Relaxed structures: Fm-3m CaSe(100) on R-3m KDyS2(10-14)

2 cells of CaSe(100) on 1 of KDyS2(10-14), with [011] along [1-210]; the film is strained by +3.0% and −4.0% in the plane and +0.2% along its normal. The learned potential PET-MAD placed the film on the substrate, for up to three pairs of terminations. DFT then relaxed up to 6 Å on each side of the interface, with the rest of the substrate held and the rest of the film rigid, and the same atoms of each slab alone.

The interface (14 Ca, 7 Dy, 7 K, 14 S and 14 Se atoms), relaxed in r2SCAN+rVV10:
56
Lattice="4.0184 0 0 0 8.6279 0 0 0 51.84" pbc="T T F"
K 0.005 5.969 6.675
S 2.012 8.453 6.669
S 2.011 3.482 7.021
Dy 0 1.564 7.053
S 0.001 1.685 9.698
Dy 2.009 3.602 9.77
K 2.011 7.853 9.771
S 0 5.452 9.949
S 2.009 3.582 12.547
K 0 1.142 12.728
Dy 0 5.456 12.728
S 2.009 7.329 12.909
S 0 5.454 15.481
K 2.009 3.013 15.662
Dy 2.009 7.327 15.662
S 0 0.573 15.842
S 2.009 7.325 18.415
Dy 0 0.571 18.596
K 0 4.885 18.596
S 2.009 2.444 18.776
S 0.002 0.567 21.332
Dy 2.012 2.435 21.547
K 2.01 6.739 21.5
S 0.003 4.291 21.706
K 0.006 8.618 24.347
S 2.015 2.451 24.358
Dy 0.006 4.378 24.456
S 2.015 6.194 24.565
Ca 2.018 2.102 27.341
Se 0.009 4.268 27.346
Ca 2.018 6.483 27.367
Se 0.009 8.62 27.445
Se 2.021 2.149 30.323
Ca 0.012 4.288 30.341
Se 2.021 6.435 30.329
Ca 0.012 8.611 30.345
Ca 2.022 2.136 33.289
Se 0.013 4.293 33.289
Ca 2.022 6.45 33.289
Se 0.013 8.607 33.289
Se 2.022 2.136 36.255
Ca 0.013 4.293 36.255
Se 2.022 6.45 36.255
Ca 0.013 8.607 36.255
Ca 2.022 2.136 39.222
Se 0.013 4.293 39.222
Ca 2.022 6.45 39.222
Se 0.013 8.607 39.222
Se 2.021 2.135 42.157
Ca 0.014 4.292 42.201
Se 2.021 6.449 42.157
Ca 0.014 8.606 42.201
Ca 2.024 2.134 45.054
Ca 2.024 6.448 45.054
Se 0.014 4.292 45.17
Se 0.014 8.606 45.17

The strained slab of Fm-3m CaSe(100) alone (14 Ca and 14 Se atoms), relaxed in r2SCAN+rVV10:
28
Lattice="4.0184 0 0 0 8.6279 0 0 0 32" pbc="T T F"
Se 0.016 4.295 7.085
Se 0.018 8.61 7.087
Ca 2.029 2.14 7.202
Ca 2.026 6.453 7.202
Se 2.026 2.139 10.098
Ca 0.017 4.295 10.056
Se 2.025 6.452 10.097
Ca 0.018 8.608 10.053
Ca 2.027 2.14 13.034
Se 0.018 4.297 13.034
Ca 2.027 6.454 13.034
Se 0.018 8.611 13.034
Se 2.027 2.14 16.001
Ca 0.018 4.297 16.001
Se 2.027 6.454 16.001
Ca 0.018 8.611 16.001
Ca 2.027 2.14 18.968
Se 0.018 4.297 18.968
Ca 2.027 6.454 18.968
Se 0.018 8.611 18.968
Se 2.027 2.139 21.903
Ca 0.02 4.296 21.947
Se 2.027 6.453 21.903
Ca 0.02 8.61 21.947
Ca 2.029 2.138 24.799
Ca 2.029 6.452 24.799
Se 0.02 4.296 24.915
Se 0.02 8.61 24.915
